Relaxed structures from a DFT study of Sc in place of Li at the 180° domain wall on (11-20) in R3c LiNbO3

They can include metastable forms and reference structures, such as a clean host or a free molecule. Learned potentials proposed many of the starting structures, and made any amorphous part.

The defect with the wall at one place (Li43Nb44O132Sc, charge +2), relaxed in r2SCAN+rVV10:
220
Lattice="9.2254 2.9541 0 -9.2254 5.9081 0 4.6119 1.4767 28.1051" pbc="T T T"
O -1.554 2.261 0.29
O 3.056 4.903 0.339
O -6.167 5.212 0.29
O -1.556 7.857 0.341
O 3.148 2.047 0.622
O -1.465 5.003 0.622
Nb 4.096 3.543 1.239
Nb -0.513 6.496 1.237
Nb -2.813 3.523 1.301
Li 0.181 3.573 1.315
Li 7.059 3.588 1.291
Nb -7.428 6.48 1.302
Li -4.431 6.528 1.316
Li 2.447 6.54 1.292
O 5.476 4.984 1.947
O 0.864 7.939 1.949
O 5.445 2.273 2.204
O 0.832 5.227 2.203
O 0.868 1.933 2.255
O -3.744 4.886 2.255
O -1.428 3.408 2.818
O -6.041 6.362 2.817
O 3.184 3.769 2.925
O -1.43 6.724 2.925
O 7.771 3.518 3.161
O 3.159 6.47 3.162
Nb -0.539 2.05 3.817
Li 2.486 2.094 3.804
Nb -5.152 5.004 3.815
Li -2.125 5.047 3.803
Nb 1.765 4.997 3.821
Li 4.759 4.99 3.812
Nb -2.844 7.947 3.816
Li 0.15 7.942 3.817
O 0.879 3.49 4.492
O -3.734 6.446 4.493
O 0.862 0.773 4.721
O -3.752 3.726 4.721
O 5.496 3.395 4.834
O 0.886 6.348 4.835
O 3.188 4.896 5.4
O -1.425 7.853 5.398
O -1.424 2.277 5.471
O -6.039 5.233 5.468
O 3.171 2.032 5.717
O -1.441 4.983 5.714
Nb 4.078 3.547 6.341
Nb 1.752 0.587 6.364
Nb -2.859 3.54 6.361
Li 0.144 3.537 6.36
Li 7.073 3.56 6.36
Li -4.46 6.492 6.367
Nb -0.548 6.505 6.352
Li 2.459 6.519 6.352
O 5.502 4.975 7.04
O 0.886 7.929 7.041
O 5.481 2.249 7.292
O 0.864 5.197 7.29
O 0.874 1.927 7.375
O -3.733 4.876 7.376
O -6.044 6.37 7.943
O -1.432 3.414 7.95
O 3.2 3.753 8.034
O -1.42 6.701 8.027
O 7.792 3.513 8.272
O 3.176 6.461 8.267
Nb -0.553 2.078 8.913
Li 2.472 2.084 8.888
Nb 6.378 2.051 8.914
Nb -5.17 5.031 8.911
Li -2.17 5.033 8.881
Nb 1.782 4.987 8.889
Li 4.778 5.008 8.9
Li 0.17 7.981 8.91
O 0.891 3.495 9.603
O -3.727 6.446 9.596
O 10.107 3.74 9.842
O 5.468 6.67 9.849
O 5.504 3.406 9.932
O 0.904 6.355 9.927
O 3.202 4.885 10.51
O -1.4 7.839 10.477
O 7.798 5.224 10.601
O 3.191 8.175 10.584
O 3.196 2.025 10.818
O -1.457 4.964 10.79
Nb 1.819 0.648 11.445
Nb -0.519 6.449 11.372
Li 0.191 3.532 11.483
Li 7.134 3.515 11.484
Nb 4.107 3.565 11.455
Li -4.408 6.491 11.489
Li 2.457 6.509 11.464
Nb 6.367 6.466 11.459
O 0.898 7.944 12.148
O 5.486 4.974 12.186
O 5.517 2.262 12.39
O 0.866 5.233 12.422
O 0.876 1.908 12.497
O -3.722 4.872 12.501
O -1.434 3.452 13.061
O 3.16 3.732 13.116
O -6.039 6.357 13.069
O -1.376 6.76 13.093
O 7.846 3.509 13.397
O 3.141 6.471 13.376
Li 2.492 2.059 14.019
Nb 1.85 4.98 14.047
Li -2.104 5.118 13.989
Sc 0.128 7.988 14.046
Nb 4.121 7.952 14.026
Nb 6.325 2.111 14.079
Li 4.782 5.063 14.072
Nb 8.693 5.132 14.073
O 0.852 3.494 14.715
O -3.748 6.487 14.716
O 5.364 3.428 15.009
O 9.978 3.739 15.009
O 0.778 6.32 15.028
O 5.335 6.702 15.045
O -1.419 7.817 15.527
O 3.09 4.845 15.617
O 3.043 8.152 15.648
O 7.657 5.189 15.668
O -1.642 5.08 15.947
O 2.972 2.114 15.963
Li 3.622 6.512 16.622
Nb 6.6 6.577 16.618
Li 1.321 3.536 16.671
Nb 4.284 3.616 16.705
Li 8.27 3.56 16.653
Li -3.37 6.502 16.692
Nb 2.052 9.502 16.65
Nb -0.338 6.504 16.766
O 5.268 5.09 17.302
O 0.663 8.019 17.273
O 9.879 4.826 17.529
O 5.264 7.797 17.549
O 5.247 2.227 17.583
O 0.64 5.143 17.591
O -1.7 6.678 18.148
O 2.93 3.722 18.169
O 7.554 6.321 18.254
O 2.95 9.288 18.28
O 7.556 3.614 18.497
O 2.937 6.571 18.501
Li 3.623 2.098 19.196
Nb 6.603 2.179 19.214
Li -1.004 5.021 19.217
Nb 2.028 5.102 19.217
Li 5.975 5.084 19.192
Nb 8.964 5.065 19.189
Li 1.337 8.021 19.2
Nb 4.351 8.003 19.226
O 0.639 3.615 19.838
O -3.975 6.563 19.841
O 5.23 3.378 20.065
O 0.614 6.324 20.055
O 9.845 3.717 20.164
O 5.236 6.657 20.174
O 7.543 5.19 20.732
O 2.927 8.14 20.735
O 2.951 4.874 20.81
O -1.668 7.815 20.789
O 2.929 2.142 21.056
O -1.688 5.091 21.063
Li 8.283 3.582 21.729
Li 3.668 6.537 21.749
Nb 2.048 9.496 21.741
Li 1.345 3.555 21.753
Nb 4.339 3.569 21.786
Li -3.251 6.504 21.751
Nb -0.266 6.524 21.76
Nb 6.671 6.529 21.751
O 5.256 5.08 22.396
O 0.638 8.038 22.384
O 9.854 4.84 22.636
O 5.239 7.79 22.636
O 5.243 2.217 22.695
O 0.629 5.176 22.694
O 2.931 3.72 23.261
O -1.681 6.678 23.258
O 7.569 6.346 23.386
O 2.951 9.298 23.375
O 7.552 3.623 23.604
O 2.938 6.577 23.607
Li 3.663 2.123 24.295
Li 5.945 5.022 24.312
Li -0.949 5.084 24.288
Nb 2.04 5.088 24.297
Nb 8.966 5.062 24.298
Nb -2.562 8.035 24.293
Li 1.329 7.979 24.302
Nb 4.352 8.02 24.294
O 0.664 3.595 24.94
O -3.951 6.553 24.938
O 5.25 3.34 25.172
O 0.637 6.293 25.172
O 9.86 3.704 25.283
O 5.246 6.662 25.283
O 7.562 5.178 25.843
O 2.949 8.135 25.842
O 2.994 4.84 25.892
O -1.617 7.794 25.894
O 7.572 8.037 26.149
O 12.184 5.083 26.152
Li 1.374 3.519 26.815
Li 8.256 3.542 26.79
Li -3.242 6.476 26.812
Li 3.643 6.497 26.787
Nb 6.633 6.548 26.807
Nb 2.021 9.501 26.811
Nb 4.335 3.565 26.874
Nb -0.281 6.518 26.88
O 5.289 5.061 27.476
O 0.677 8.013 27.478
O 5.386 2.207 27.759
O 9.992 4.846 27.807
O 0.773 5.16 27.758
O 5.38 7.803 27.808

The defect with the wall at one place (Li43Nb44O132Sc, charge +2), relaxed in r2SCAN+rVV10:
220
Lattice="9.2254 2.9541 0 -9.2254 5.9081 0 4.6119 1.4767 28.1051" pbc="T T T"
O -1.556 2.259 0.294
O 3.059 4.899 0.339
O -6.168 5.211 0.294
O -1.55 7.854 0.341
O 3.152 2.046 0.625
O -1.461 5.002 0.624
Nb 4.096 3.541 1.248
Nb -0.51 6.491 1.247
Nb -2.809 3.521 1.305
Li 0.186 3.571 1.319
Li 7.064 3.586 1.298
Nb -7.426 6.478 1.304
Li -4.429 6.527 1.321
Li 2.452 6.538 1.298
O 5.477 4.982 1.95
O 0.865 7.937 1.952
O 5.452 2.273 2.204
O 0.838 5.226 2.204
O 0.874 1.934 2.257
O -3.738 4.887 2.257
O -1.423 3.404 2.819
O -6.036 6.358 2.818
O 3.186 3.764 2.927
O -1.427 6.719 2.928
O 7.778 3.512 3.164
O 3.166 6.465 3.163
Nb -0.531 2.045 3.819
Li 2.488 2.087 3.808
Nb -5.146 5.001 3.817
Li -2.122 5.04 3.808
Nb 1.768 4.998 3.828
Li 4.766 4.993 3.817
Nb -2.841 7.947 3.821
Li 0.155 7.945 3.822
O 0.883 3.491 4.495
O -3.73 6.445 4.495
O 0.871 0.772 4.721
O -3.742 3.725 4.72
O 5.5 3.394 4.835
O 0.888 6.347 4.837
O 3.191 4.893 5.402
O -1.423 7.848 5.402
O -1.417 2.271 5.47
O -6.031 5.226 5.467
O 3.179 2.029 5.716
O -1.432 4.98 5.715
Nb 4.082 3.545 6.345
Nb 1.761 0.584 6.369
Nb -2.85 3.536 6.364
Li 0.149 3.532 6.367
Li 7.082 3.559 6.365
Li -4.459 6.486 6.37
Nb -0.544 6.502 6.358
Li 2.466 6.517 6.36
O 5.508 4.969 7.039
O 0.894 7.923 7.04
O 5.485 2.244 7.292
O 0.87 5.195 7.297
O 0.887 1.923 7.37
O -3.721 4.874 7.37
O -1.42 3.405 7.944
O -6.031 6.36 7.937
O 3.208 3.747 8.039
O -1.41 6.696 8.036
O 7.8 3.499 8.272
O 3.185 6.449 8.27
Nb 6.383 2.045 8.911
Nb -0.547 2.068 8.917
Li 2.485 2.073 8.889
Nb -5.156 5.02 8.912
Li -2.157 5.018 8.891
Nb 1.79 4.981 8.895
Li 4.797 5.008 8.902
Li 0.187 7.976 8.905
O 0.902 3.487 9.6
O -3.715 6.44 9.595
O 10.121 3.726 9.83
O 5.489 6.664 9.838
O 5.51 3.397 9.937
O 0.911 6.347 9.94
O 3.206 4.877 10.525
O -1.402 7.837 10.498
O 7.816 5.213 10.589
O 3.204 8.164 10.574
O 3.214 2.02 10.817
O -1.432 4.962 10.797
Nb 1.827 0.652 11.44
Nb -0.512 6.46 11.377
Li 0.163 3.51 11.475
Li 7.144 3.534 11.494
Nb 4.122 3.562 11.458
Li -4.417 6.471 11.493
Li 2.489 6.519 11.469
Nb 6.367 6.48 11.472
O 5.51 4.955 12.182
O 0.919 7.932 12.156
O 5.53 2.241 12.398
O 0.889 5.202 12.427
O 0.905 1.915 12.469
O -3.7 4.874 12.476
O -1.405 3.422 13.038
O -6.008 6.331 13.043
O 3.2 3.701 13.144
O -1.329 6.732 13.131
O 7.888 3.476 13.413
O 3.175 6.445 13.379
Nb 1.85 4.935 14.014
Li -2.14 5.023 14.039
Li 2.487 1.981 14.059
Nb 6.351 2.056 14.061
Li 4.835 5.032 14.098
Nb 8.693 5.106 14.082
Nb 4.091 7.943 14.059
Sc 0.191 7.971 14.075
O 0.87 3.488 14.737
O -3.725 6.455 14.725
O 10.114 3.759 14.936
O 5.49 6.713 14.962
O 5.511 3.397 15.062
O 0.907 6.324 15.05
O 3.199 4.878 15.61
O -1.346 7.819 15.557
O 7.742 5.232 15.676
O 3.123 8.192 15.653
O 3.157 2.034 15.933
O -1.461 4.985 15.928
Nb 4.086 3.526 16.641
Li 0.131 3.579 16.616
Li 7.12 3.556 16.565
Li 2.489 6.517 16.551
Li -4.445 6.552 16.599
Nb 11.054 3.582 16.737
Nb -0.522 6.408 16.715
Nb 6.373 6.523 16.671
O 0.831 7.968 17.224
O 5.437 5.01 17.267
O 9.941 4.907 17.547
O 5.343 2.271 17.582
O 0.732 5.218 17.57
O 5.316 7.859 17.555
O 3.037 3.716 18.234
O 7.672 6.348 18.18
O -1.594 6.655 18.24
O 3.053 9.319 18.194
O 7.569 3.604 18.512
O 2.94 6.57 18.513
Li 3.649 2.085 19.227
Nb 6.582 2.165 19.194
Li 5.915 5.033 19.231
Nb 2.017 5.091 19.211
Nb 8.905 5.085 19.222
Li 1.283 7.977 19.236
Nb 4.317 8.005 19.245
Li -0.985 5.011 19.25
O 0.644 3.62 19.842
O -3.98 6.56 19.85
O 5.246 3.369 20.099
O 9.849 3.718 20.145
O 0.631 6.312 20.087
O 5.239 6.651 20.153
O 7.533 5.207 20.717
O 2.918 8.161 20.709
O 2.949 4.875 20.82
O -1.678 7.803 20.808
O 2.928 2.149 21.059
O -1.689 5.09 21.07
Li 8.246 3.573 21.727
Nb 11.247 3.616 21.741
Li -3.257 6.535 21.749
Li 3.635 6.539 21.75
Li 1.336 3.586 21.758
Nb 4.33 3.582 21.796
Nb -0.283 6.547 21.764
Nb 6.643 6.56 21.769
O 5.253 5.089 22.405
O 0.634 8.051 22.389
O 9.845 4.849 22.628
O 5.229 7.795 22.626
O 5.23 2.226 22.713
O 0.612 5.189 22.712
O 2.917 3.719 23.27
O -1.693 6.675 23.275
O 7.563 6.347 23.38
O 2.946 9.297 23.361
O 7.549 3.625 23.605
O 2.933 6.579 23.606
Li 3.661 2.125 24.293
Li 5.942 5.024 24.319
Li -0.944 5.088 24.286
Nb 2.03 5.093 24.296
Nb 8.96 5.061 24.308
Nb -2.567 8.039 24.298
Li 1.328 7.984 24.304
Nb 4.339 8.024 24.305
O 0.655 3.595 24.945
O -3.96 6.554 24.942
O 5.248 3.345 25.178
O 0.636 6.302 25.18
O 9.861 3.706 25.28
O 5.246 6.667 25.279
O 7.559 5.181 25.839
O 2.947 8.137 25.836
O 2.985 4.84 25.895
O -1.624 7.797 25.902
O 7.574 8.038 26.15
O 12.185 5.082 26.152
Li 1.375 3.526 26.816
Li 8.248 3.543 26.794
Nb 11.244 3.601 26.822
Li -3.241 6.482 26.815
Li 3.632 6.496 26.789
Nb 6.63 6.555 26.813
Nb 4.331 3.57 26.875
Nb -0.281 6.521 26.884
O 5.288 5.065 27.476
O 0.678 8.016 27.48
O 5.384 2.212 27.763
O 9.996 4.845 27.805
O 0.773 5.164 27.763
O 5.384 7.803 27.807
